Relaxed surfaces of Sc6O (P-31m)

Miller indices refer to the conventional cell with roughly a = 5.7 Å, c = 5.2 Å. A slab's termination, or an adsorbate's site, needn't be the most stable one. Unless it was free, the lattice is the bulk crystal's, which may come from another functional.

A (2-1-11) slab (6 O and 36 Sc atoms), relaxed in RPBE:
42
Lattice="9.9518 0 0 0 12.0629 0 0 0 20.4824" pbc="T T F"
Sc 0 1.589 7.602
Sc 3.399 1.671 7.645
Sc 6.553 1.671 7.645
Sc 4.976 7.621 7.602
Sc 1.577 7.703 7.645
Sc 8.375 7.703 7.645
O 4.976 3.218 7.66
O 0 9.25 7.66
Sc 3.417 4.827 7.966
Sc 6.535 4.827 7.966
Sc 1.559 10.859 7.966
Sc 8.393 10.859 7.966
Sc 0 4.896 8.068
Sc 4.976 10.928 8.068
Sc 1.629 3.065 10.046
Sc 4.976 3.055 10.046
Sc 8.323 3.065 10.046
Sc 0 9.087 10.046
Sc 3.347 9.096 10.046
Sc 6.605 9.096 10.046
O 0 4.663 10.241
O 4.976 10.695 10.241
Sc 0 0.239 10.436
Sc 3.347 0.23 10.437
Sc 6.605 0.23 10.437
Sc 1.629 6.261 10.437
Sc 4.976 6.271 10.436
Sc 8.323 6.261 10.437
Sc 0 4.43 12.414
Sc 4.976 10.461 12.414
Sc 3.417 4.499 12.516
Sc 6.535 4.499 12.516
Sc 1.559 10.53 12.516
Sc 8.393 10.53 12.516
O 0 0.076 12.823
Sc 1.577 1.623 12.838
Sc 8.375 1.623 12.838
O 4.976 6.108 12.823
Sc 3.399 7.655 12.838
Sc 6.553 7.655 12.838
Sc 4.976 1.705 12.881
Sc 0 7.737 12.881

A (2-1-11) slab with N added as an adsorbate (1 N, 6 O and 36 Sc atoms, net moment 0.5 μB), relaxed in RPBE with the first 22 atoms held:
43
Lattice="9.9518 0 0 0 12.0629 0 0 0 20.4824" pbc="T T F"
Sc 0 1.589 6.352
Sc 3.399 1.671 6.395
Sc 6.553 1.671 6.395
O 4.976 3.218 6.41
Sc 4.976 7.621 6.352
Sc 1.577 7.703 6.395
Sc 8.375 7.703 6.395
O 0 9.25 6.41
Sc 3.417 4.827 6.716
Sc 6.535 4.827 6.716
Sc 1.559 10.859 6.716
Sc 8.393 10.859 6.716
Sc 0 4.896 6.818
Sc 4.976 10.928 6.818
Sc 1.629 3.065 8.796
Sc 4.976 3.055 8.796
Sc 8.323 3.065 8.796
Sc 0 9.087 8.796
Sc 3.347 9.096 8.796
Sc 6.605 9.096 8.796
O 0 4.663 8.991
O 4.976 10.695 8.991
Sc 3.339 0.227 9.176
Sc 6.63 0.22 9.183
Sc 9.927 0.245 9.171
Sc 1.63 6.26 9.189
Sc 4.985 6.262 9.182
Sc 8.321 6.266 9.188
Sc 0 4.454 11.161
Sc 3.409 4.518 11.243
Sc 4.874 10.523 11.18
Sc 6.534 4.51 11.262
Sc 1.693 10.597 11.269
Sc 8.42 10.552 11.301
N 3.283 0.052 11.504
O 0.052 0.075 11.592
Sc 1.691 1.5 11.589
Sc 4.831 1.517 11.646
Sc 8.401 1.621 11.57
O 4.988 6.101 11.593
Sc 3.408 7.631 11.583
Sc 0.008 7.743 11.629
Sc 6.563 7.66 11.588

A (2-1-11) slab (10 O and 60 Sc atoms), relaxed in r2SCAN:
70
Lattice="9.7916 0 0 0 11.9902 0 0 0 25.3944" pbc="T T F"
Sc 4.896 0.25 7.625
Sc 1.559 0.374 7.613
Sc 8.233 0.374 7.613
Sc 0 6.245 7.625
Sc 3.337 6.369 7.613
Sc 6.454 6.369 7.613
O 0 1.914 7.697
O 4.896 7.909 7.697
Sc 1.544 3.531 7.927
Sc 8.247 3.531 7.927
Sc 3.351 9.526 7.927
Sc 6.44 9.526 7.927
Sc 4.896 3.573 8.029
Sc 0 9.568 8.029
Sc 0 1.72 9.964
Sc 3.304 1.762 9.994
Sc 6.488 1.762 9.994
Sc 4.896 7.715 9.964
Sc 1.592 7.757 9.994
Sc 8.199 7.757 9.994
O 4.896 3.348 10.212
O 0 9.343 10.212
Sc 3.293 4.927 10.35
Sc 6.498 4.927 10.35
Sc 1.603 10.923 10.35
Sc 8.189 10.923 10.35
Sc 0 4.946 10.458
Sc 4.896 10.941 10.458
Sc 4.896 3.044 12.418
Sc 0 9.039 12.418
Sc 1.59 3.081 12.518
Sc 8.201 3.081 12.518
Sc 3.305 9.076 12.518
Sc 6.486 9.076 12.518
O 0 4.662 12.697
O 4.896 10.657 12.697
Sc 3.305 0.248 12.877
Sc 6.486 0.248 12.877
Sc 1.59 6.243 12.877
Sc 8.201 6.243 12.877
Sc 0 0.285 12.976
Sc 4.896 6.28 12.976
Sc 0 4.379 14.937
Sc 4.896 10.374 14.937
Sc 3.293 4.397 15.044
Sc 6.498 4.397 15.044
Sc 1.603 10.392 15.044
Sc 8.189 10.392 15.044
O 4.896 5.977 15.182
O 0 11.972 15.182
Sc 1.592 1.568 15.4
Sc 4.896 1.61 15.431
Sc 8.199 1.568 15.4
Sc 0 7.605 15.431
Sc 3.304 7.563 15.4
Sc 6.488 7.563 15.4
Sc 4.896 5.752 17.366
Sc 0 11.747 17.366
Sc 1.544 5.793 17.467
Sc 8.247 5.793 17.467
Sc 3.351 11.788 17.467
Sc 6.44 11.788 17.467
O 4.896 1.416 17.698
O 0 7.411 17.698
Sc 3.337 2.956 17.781
Sc 6.454 2.956 17.781
Sc 0 3.08 17.77
Sc 1.559 8.951 17.781
Sc 8.233 8.951 17.781
Sc 4.896 9.075 17.77

A (11-21) slab (10 O and 60 Sc atoms, net moment 11.5 μB), relaxed in r2SCAN:
70
Lattice="9.7916 0 0 0 11.9902 0 0 0 27.3635" pbc="T T F"
O 0 4.534 8.085
Sc 0 2.603 8.42
Sc 4.896 8.636 8.526
Sc 3.335 2.627 8.615
Sc 6.457 2.627 8.615
Sc 1.609 8.721 8.643
Sc 8.183 8.721 8.643
Sc 4.896 5.306 8.928
Sc 1.61 5.442 8.869
Sc 8.182 5.442 8.869
Sc 0 11.302 9.014
Sc 3.266 11.39 8.985
Sc 6.525 11.39 8.985
O 4.896 3.331 9.958
O 0 9.32 10.014
Sc 4.896 1.277 10.931
Sc 0 7.291 10.931
Sc 1.583 1.274 10.961
Sc 8.209 1.274 10.961
Sc 3.319 7.247 10.983
Sc 6.473 7.247 10.983
Sc 3.298 4.042 11.338
Sc 6.493 4.042 11.338
Sc 0 3.976 11.419
Sc 1.586 10.049 11.409
Sc 4.896 9.986 11.406
Sc 8.206 10.049 11.409
O 4.896 7.983 12.441
O 0 2.009 12.45
Sc 4.896 5.951 13.408
Sc 0 11.986 13.412
Sc 1.577 5.923 13.491
Sc 8.215 5.923 13.491
Sc 3.325 11.934 13.496
Sc 6.466 11.934 13.496
Sc 1.577 2.733 13.873
Sc 8.215 2.733 13.873
Sc 3.325 8.713 13.867
Sc 6.466 8.713 13.867
Sc 4.896 2.706 13.956
Sc 0 8.661 13.951
O 4.896 0.674 14.923
O 0 6.647 14.913
Sc 0 4.68 15.944
Sc 3.298 4.615 16.026
Sc 6.493 4.615 16.026
Sc 1.586 10.598 15.954
Sc 8.206 10.598 15.954
Sc 4.896 10.66 15.957
Sc 0 1.366 16.432
Sc 3.319 1.409 16.381
Sc 6.473 1.409 16.381
Sc 1.583 7.383 16.403
Sc 4.896 7.38 16.432
Sc 8.209 7.383 16.403
O 0 11.327 17.349
O 4.896 5.326 17.406
Sc 0 9.344 18.35
Sc 4.896 3.351 18.436
Sc 3.266 9.256 18.379
Sc 6.525 9.256 18.379
Sc 1.61 3.214 18.495
Sc 8.182 3.214 18.495
Sc 3.335 6.029 18.749
Sc 6.457 6.029 18.749
Sc 1.609 11.925 18.721
Sc 8.183 11.925 18.721
Sc 4.896 0.02 18.838
Sc 0 6.054 18.944
O 0 4.122 19.279

A (0001) slab (2 O and 12 Sc atoms, net moment 3.5 μB), relaxed in r2SCAN:
14
Lattice="5.6532 0 0 -2.8266 4.8958 0 0 0 22.8216" pbc="T T F"
Sc 1.816 0 7.464
Sc -0.908 1.572 7.464
Sc 1.919 3.323 7.464
O 0 0 8.783
Sc 3.821 0 10.072
Sc 0.916 1.587 10.072
Sc -1.911 3.309 10.072
Sc 1.832 0 12.749
Sc -0.916 1.587 12.749
Sc 1.911 3.309 12.749
O 0 0 14.038
Sc 3.838 0 15.358
Sc 0.908 1.572 15.358
Sc -1.919 3.323 15.358

A (11-21) slab (10 O and 60 Sc atoms), relaxed in r2SCAN with the first 28 atoms held:
70
Lattice="9.7916 0 0 0 11.9902 0 0 0 26.3748" pbc="T T F"
Sc 0 2.64 10.931
Sc 4.896 8.635 10.931
Sc 3.315 2.598 11.009
Sc 6.477 2.598 11.009
Sc 1.581 8.593 11.009
Sc 8.211 8.593 11.009
Sc 1.581 5.394 11.369
Sc 4.896 5.352 11.447
Sc 8.211 5.394 11.369
Sc 0 11.347 11.447
Sc 3.315 11.389 11.369
Sc 6.477 11.389 11.369
O 4.896 3.33 12.435
O 0 9.325 12.435
Sc 4.896 1.307 13.424
Sc 0 7.302 13.424
Sc 1.581 1.266 13.502
Sc 8.211 1.266 13.502
Sc 3.315 7.261 13.502
Sc 6.477 7.261 13.502
Sc 0 4.019 13.939
Sc 3.315 4.061 13.861
Sc 6.477 4.061 13.861
Sc 4.896 10.014 13.939
Sc 1.581 10.056 13.861
Sc 8.211 10.056 13.861
O 0 1.997 14.928
O 4.896 7.992 14.928
O 4.896 5.828 8.083
O 0 11.823 8.083
Sc 4.896 3.907 8.438
Sc 0 9.902 8.438
Sc 1.569 3.995 8.65
Sc 8.222 3.995 8.65
Sc 3.326 9.99 8.65
Sc 6.465 9.99 8.65
Sc 4.896 0.634 8.948
Sc 1.604 0.761 8.88
Sc 8.188 0.761 8.88
Sc 0 6.629 8.948
Sc 3.292 6.756 8.88
Sc 6.499 6.756 8.88
O 0 4.65 10.01
O 4.896 10.645 10.01
Sc 1.584 5.926 15.981
Sc 8.208 5.926 15.981
Sc 4.896 5.987 15.961
Sc 3.312 11.921 15.981
Sc 6.48 11.921 15.981
Sc 0 11.982 15.961
Sc 1.584 2.742 16.377
Sc 4.896 2.731 16.439
Sc 8.208 2.742 16.377
Sc 0 8.727 16.439
Sc 3.312 8.737 16.377
Sc 6.48 8.737 16.377
O 4.896 0.699 17.351
O 0 6.694 17.351
Sc 3.264 4.594 18.423
Sc 6.528 4.594 18.423
Sc 0 4.672 18.394
Sc 1.632 10.59 18.423
Sc 8.16 10.59 18.423
Sc 4.896 10.667 18.394
Sc 3.297 1.292 18.744
Sc 6.494 1.292 18.744
Sc 1.598 7.287 18.744
Sc 8.193 7.287 18.744
Sc 0 1.321 18.848
Sc 4.896 7.316 18.848

A (10-10) slab (6 O and 36 Sc atoms), relaxed in r2SCAN:
42
Lattice="5.6532 0 0 0 10.5738 0 0 0 27.8533" pbc="T T F"
Sc 1.067 1.259 7.491
Sc 4.587 4.028 7.491
Sc 1.067 6.546 7.491
Sc 4.587 9.315 7.491
O 0 0 8.924
O 0 5.287 8.924
Sc 3.83 1.335 9.084
Sc 1.823 3.952 9.084
Sc 3.83 6.622 9.084
Sc 1.823 9.239 9.084
Sc 0.938 1.305 10.584
Sc 4.715 3.981 10.584
Sc 0.938 6.592 10.584
Sc 4.715 9.268 10.584
Sc 3.757 1.323 12.344
Sc 1.897 3.964 12.344
Sc 3.757 6.609 12.344
Sc 1.897 9.251 12.344
O 2.827 0 13.927
Sc 1.007 1.316 13.927
Sc 4.646 3.971 13.927
O 2.827 5.287 13.927
Sc 1.007 6.603 13.927
Sc 4.646 9.258 13.927
Sc 3.757 1.323 15.509
Sc 1.897 3.964 15.509
Sc 3.757 6.609 15.509
Sc 1.897 9.251 15.509
Sc 0.938 1.305 17.269
Sc 4.715 3.981 17.269
Sc 0.938 6.592 17.269
Sc 4.715 9.268 17.269
Sc 3.83 1.335 18.769
Sc 1.823 3.952 18.769
Sc 3.83 6.622 18.769
Sc 1.823 9.239 18.769
O 0 0 18.93
O 0 5.287 18.93
Sc 1.067 1.259 20.363
Sc 4.587 4.028 20.363
Sc 1.067 6.546 20.363
Sc 4.587 9.315 20.363

A (11-20) slab (8 O and 48 Sc atoms, net moment 2.6 μB), relaxed in r2SCAN:
56
Lattice="9.7916 0 0 0 10.5738 0 0 0 26.2064" pbc="T T F"
O 0 5.552 8.046
Sc 1.6 6.659 8.337
Sc 8.191 6.659 8.337
Sc 1.638 1.25 8.43
Sc 8.154 1.25 8.43
Sc 4.896 1.24 8.528
Sc 4.896 6.551 8.477
Sc 0 3.905 9.212
Sc 3.29 3.935 9.409
Sc 6.502 3.935 9.409
Sc 0 9.251 9.398
Sc 3.293 9.268 9.447
Sc 6.498 9.268 9.447
O 4.896 5.276 10.233
O 4.896 10.565 10.321
Sc 3.287 6.605 11.118
Sc 6.504 6.605 11.118
Sc 3.295 1.332 11.192
Sc 6.496 1.332 11.192
Sc 0 6.59 11.23
Sc 0 1.278 11.25
Sc 4.896 3.981 12.085
Sc 4.896 9.263 12.136
Sc 1.575 3.971 12.16
Sc 8.217 3.971 12.16
Sc 1.583 9.259 12.224
Sc 8.209 9.259 12.224
O 0 5.293 13.071
O 0 10.568 13.135
Sc 1.575 1.316 14.046
Sc 8.217 1.316 14.046
Sc 1.583 6.602 13.983
Sc 8.209 6.602 13.983
Sc 4.896 1.306 14.121
Sc 4.896 6.597 14.071
Sc 0 4.009 14.956
Sc 3.295 3.954 15.015
Sc 6.496 3.954 15.015
Sc 0 9.271 14.977
Sc 3.287 9.256 15.088
Sc 6.504 9.256 15.088
O 4.896 5.296 15.886
O 4.896 0.011 15.974
Sc 3.29 1.352 16.798
Sc 6.502 1.352 16.798
Sc 0 6.61 16.808
Sc 3.293 6.593 16.759
Sc 6.498 6.593 16.759
Sc 0 1.382 16.995
Sc 4.896 4.047 17.678
Sc 4.896 9.31 17.729
Sc 1.638 4.037 17.776
Sc 8.154 4.037 17.776
Sc 1.6 9.202 17.869
Sc 8.191 9.202 17.869
O 0 10.308 18.161

A (4-2-21) slab (8 O and 48 Sc atoms, net moment 0.8 μB), relaxed in r2SCAN with the first 21 atoms held:
56
Lattice="9.7916 0 0 -4.8958 10.9451 0 0 0 25.2813" pbc="T T F"
O 0 6.568 11.005
Sc -1.581 8.076 11.546
Sc 1.581 8.076 11.546
Sc 4.896 8.099 11.632
Sc 0 10.874 11.743
Sc -3.315 10.897 11.828
Sc 3.315 10.897 11.828
O 0 1.46 12.37
Sc 1.581 2.968 12.911
Sc 8.211 2.968 12.911
Sc 4.896 2.991 12.997
Sc 0 5.766 13.108
Sc 3.315 5.789 13.194
Sc 6.477 5.789 13.194
O 4.896 7.297 13.735
Sc -3.315 8.806 14.277
Sc 3.315 8.806 14.277
Sc 0 8.829 14.362
Sc 0 0.659 14.474
Sc 3.315 0.682 14.559
Sc 6.477 0.682 14.559
Sc 1.615 1.483 7.532
Sc 8.176 1.483 7.532
Sc 4.896 1.461 7.641
Sc 0 4.157 7.763
Sc 3.334 4.267 7.82
Sc 6.458 4.267 7.82
O 4.896 5.759 8.207
Sc 3.355 7.246 8.85
Sc 6.437 7.246 8.85
Sc 0 7.321 8.931
Sc 4.896 10.116 9.123
Sc -1.617 10.177 9.177
Sc 1.617 10.177 9.177
O 4.896 0.724 9.678
Sc 0 2.196 10.233
Sc 3.296 2.271 10.171
Sc 6.495 2.271 10.171
Sc -1.595 5.079 10.428
Sc 1.595 5.079 10.428
Sc 4.896 5.055 10.403
O 4.896 2.204 15.075
Sc 3.285 3.707 15.544
Sc 6.506 3.707 15.544
Sc 0 3.797 15.752
Sc 4.896 6.563 15.781
Sc -1.562 6.609 15.871
Sc 1.562 6.609 15.871
O 0 8.111 16.486
Sc -1.557 9.596 16.938
Sc 1.557 9.596 16.938
Sc 4.896 9.602 16.971
Sc 4.896 1.46 17.123
Sc 1.588 1.386 17.237
Sc 8.204 1.386 17.237
O 0 2.555 17.331

A (22-41) slab (8 O and 48 Sc atoms, net moment 3.3 μB), relaxed in r2SCAN:
56
Lattice="9.7916 0 0 4.8958 10.9451 0 0 0 24.7443" pbc="T T F"
Sc 4.896 6.182 7.632
Sc 8.186 6.194 7.553
Sc 11.397 6.194 7.553
Sc 9.792 3.417 7.69
Sc 3.278 3.557 7.813
Sc 6.513 3.557 7.813
Sc 3.165 0.422 8.777
Sc 6.627 0.422 8.777
Sc 9.792 0.203 8.898
O 4.896 4.441 9.041
Sc 9.792 8.451 9.145
Sc 6.506 8.46 9.218
Sc 13.077 8.46 9.218
O 9.792 10.52 9.252
Sc 9.792 5.357 10.189
Sc 3.294 5.467 10.197
Sc 6.497 5.467 10.197
Sc 1.576 2.585 10.441
Sc 8.216 2.585 10.441
Sc 4.896 2.698 10.372
O 4.896 9.479 10.361
Sc 9.792 10.403 11.489
Sc 6.465 10.567 11.575
Sc 13.119 10.567 11.575
O 9.792 3.645 11.66
Sc 4.896 7.75 11.774
Sc 8.219 7.722 11.873
Sc 11.364 7.722 11.873
Sc 8.219 4.681 12.871
Sc 11.364 4.681 12.871
Sc 4.896 4.653 12.97
O 9.792 8.758 13.085
Sc 3.327 1.836 13.17
Sc 6.465 1.836 13.17
Sc 9.792 2 13.256
Sc 8.216 9.817 14.303
Sc 11.367 9.817 14.303
O 4.896 2.923 14.383
Sc 4.896 9.705 14.372
Sc 3.294 6.936 14.548
Sc 6.497 6.936 14.548
Sc 9.792 7.046 14.556
O 9.792 1.882 15.492
Sc 3.285 3.943 15.527
Sc 6.506 3.943 15.527
Sc 9.792 3.952 15.599
O 4.896 7.962 15.703
Sc 4.896 1.255 15.846
Sc 1.731 1.035 15.967
Sc 8.06 1.035 15.967
Sc 6.513 8.846 16.931
Sc 13.07 8.846 16.931
Sc 4.896 6.22 17.112
Sc 9.792 8.986 17.054
Sc 8.186 6.209 17.192
Sc 11.397 6.209 17.192

A (11-20) slab (8 O and 48 Sc atoms), relaxed in r2SCAN with the first 20 atoms held:
56
Lattice="9.7916 0 0 0 10.5738 0 0 0 25.2937" pbc="T T F"
Sc 4.896 3.97 11.189
Sc 4.896 9.257 11.189
Sc 1.581 3.97 11.278
Sc 8.211 3.97 11.278
Sc 1.581 9.257 11.278
Sc 8.211 9.257 11.278
O 0 0 12.19
O 0 5.287 12.19
Sc 1.581 1.317 13.103
Sc 8.211 1.317 13.103
Sc 1.581 6.604 13.103
Sc 8.211 6.604 13.103
Sc 4.896 1.317 13.192
Sc 4.896 6.604 13.192
Sc 0 3.97 14.016
Sc 0 9.257 14.016
Sc 3.315 3.97 14.104
Sc 6.477 3.97 14.104
Sc 3.315 9.257 14.104
Sc 6.477 9.257 14.104
Sc 1.621 1.311 7.503
Sc 8.171 1.311 7.503
Sc 1.621 6.598 7.503
Sc 8.171 6.598 7.503
Sc 4.896 1.265 7.594
Sc 4.896 6.551 7.594
Sc 0 3.918 8.438
Sc 0 9.204 8.438
Sc 3.285 3.974 8.499
Sc 6.507 3.974 8.499
Sc 3.285 9.261 8.499
Sc 6.507 9.261 8.499
O 4.896 5.281 9.374
O 4.896 10.568 9.374
Sc 3.295 1.333 10.247
Sc 6.496 1.333 10.247
Sc 3.295 6.619 10.247
Sc 6.496 6.619 10.247
Sc 0 1.281 10.31
Sc 0 6.568 10.31
O 4.896 0.009 15.006
O 4.896 5.296 15.006
Sc 3.299 1.33 15.85
Sc 6.492 1.33 15.85
Sc 3.299 6.617 15.85
Sc 6.492 6.617 15.85
Sc 0 1.34 16.037
Sc 0 6.627 16.037
Sc 4.896 4.025 16.779
Sc 4.896 9.312 16.779
Sc 1.62 3.956 16.902
Sc 8.171 3.956 16.902
Sc 1.62 9.243 16.902
Sc 8.171 9.243 16.902
O 0 5.014 17.236
O 0 10.301 17.236

A (10-12) slab (10 O and 60 Sc atoms), relaxed in r2SCAN:
70
Lattice="5.6532 0 0 0 22.2556 0 0 0 26.5225" pbc="T T F"
Sc 1.84 1.968 7.687
Sc 1.84 13.095 7.687
Sc 4.857 0.541 8.373
Sc 3.695 6.169 8.364
Sc 4.857 11.668 8.373
Sc 3.695 17.297 8.364
O 0.127 2.497 8.691
O 0.127 13.625 8.691
Sc 1.988 9.985 8.975
Sc 1.988 21.113 8.975
Sc 0.932 4.545 9.104
Sc 0.932 15.673 9.104
Sc 3.898 3.153 9.676
Sc 3.898 14.281 9.676
Sc 4.66 8.749 9.866
Sc 4.66 19.876 9.866
Sc 1.914 7.33 10.534
Sc 1.914 18.458 10.534
Sc 0.977 1.759 10.611
Sc 0.977 12.887 10.611
O 2.816 9.367 10.927
O 2.816 20.495 10.927
Sc 3.743 0.247 11.314
Sc 4.709 5.783 11.32
Sc 3.743 11.374 11.314
Sc 4.709 16.91 11.32
Sc 1.833 4.416 12.107
Sc 0.993 9.962 12.052
Sc 1.833 15.543 12.107
Sc 0.993 21.089 12.052
Sc 4.724 3.004 12.835
Sc 3.731 8.563 12.811
Sc 4.724 14.132 12.835
Sc 3.731 19.691 12.811
O 0 5.024 13.261
O 0 16.152 13.261
Sc 1.922 1.484 13.711
Sc 0.929 7.043 13.688
Sc 1.922 12.612 13.711
Sc 0.929 18.171 13.688
Sc 3.82 5.632 14.415
Sc 3.82 16.76 14.415
Sc 4.66 0.086 14.471
Sc 4.66 11.214 14.471
Sc 0.944 4.265 15.203
Sc 1.91 9.801 15.209
Sc 0.944 15.393 15.203
Sc 1.91 20.929 15.209
O 2.837 0.68 15.596
O 2.837 11.808 15.596
Sc 4.677 8.288 15.911
Sc 4.677 19.416 15.911
Sc 3.739 2.717 15.989
Sc 3.739 13.845 15.989
Sc 0.993 1.299 16.657
Sc 0.993 12.427 16.657
Sc 1.755 6.894 16.846
Sc 1.755 18.022 16.846
Sc 4.721 5.502 17.418
Sc 4.721 16.63 17.418
Sc 3.665 0.062 17.548
Sc 3.665 11.19 17.548
O 5.527 7.55 17.831
O 5.527 18.678 17.831
Sc 0.796 9.507 18.15
Sc 0.796 20.635 18.15
Sc 1.958 3.878 18.158
Sc 1.958 15.006 18.158
Sc 3.813 8.08 18.835
Sc 3.813 19.208 18.835

A (10-12) slab (10 O and 60 Sc atoms), relaxed in r2SCAN with the first 24 atoms held:
70
Lattice="5.6532 0 0 0 22.2556 0 0 0 25.7869" pbc="T T F"
Sc 1.825 1.886 11.359
Sc 1.001 7.446 11.351
Sc 1.825 13.014 11.359
Sc 1.001 18.573 11.351
Sc 4.74 0.495 12.11
Sc 3.739 6.055 12.102
Sc 4.74 11.623 12.11
Sc 3.739 17.182 12.102
O 0 2.512 12.518
O 0 13.64 12.518
Sc 0.913 4.529 12.926
Sc 1.914 10.097 12.934
Sc 0.913 15.657 12.926
Sc 1.914 21.225 12.934
Sc 3.828 3.138 13.677
Sc 4.652 8.706 13.685
Sc 3.828 14.266 13.677
Sc 4.652 19.834 13.685
Sc 0.913 1.747 14.428
Sc 1.914 7.315 14.436
Sc 0.913 12.874 14.428
Sc 1.914 18.443 14.436
O 2.827 9.332 14.844
O 2.827 20.459 14.844
Sc 3.725 3.711 7.643
Sc 4.804 9.249 7.562
Sc 3.725 14.839 7.643
Sc 4.804 20.377 7.562
O 5.486 11.073 8.094
O 5.486 22.201 8.094
Sc 0.841 1.823 8.206
Sc 0.841 12.95 8.206
Sc 2.03 7.456 8.329
Sc 2.03 18.584 8.329
Sc 3.78 0.703 9.093
Sc 4.703 6.283 9.133
Sc 3.78 11.831 9.093
Sc 4.703 17.411 9.133
Sc 1.92 4.77 9.812
Sc 0.958 10.333 9.812
Sc 1.92 15.898 9.812
Sc 0.958 21.461 9.812
O 2.829 6.8 10.216
O 2.829 17.928 10.216
Sc 4.756 3.276 10.559
Sc 3.738 8.819 10.574
Sc 4.756 14.404 10.559
Sc 3.738 19.946 10.574
Sc 4.71 5.796 15.219
Sc 4.71 16.924 15.219
Sc 3.772 0.209 15.264
Sc 3.772 11.337 15.264
Sc 1.025 9.957 15.958
Sc 1.025 21.085 15.958
Sc 1.793 4.455 16.096
Sc 1.793 15.583 16.096
Sc 4.774 2.97 16.742
Sc 3.685 8.489 16.677
Sc 4.774 14.098 16.742
Sc 3.685 19.617 16.677
O 5.608 5.034 17.135
O 5.608 16.161 17.135
Sc 1.956 1.47 17.424
Sc 1.956 12.598 17.424
Sc 0.778 7.093 17.468
Sc 0.778 18.221 17.468
Sc 3.914 5.539 18.167
Sc 4.797 11.033 18.166
Sc 3.914 16.667 18.167
Sc 4.797 22.161 18.166
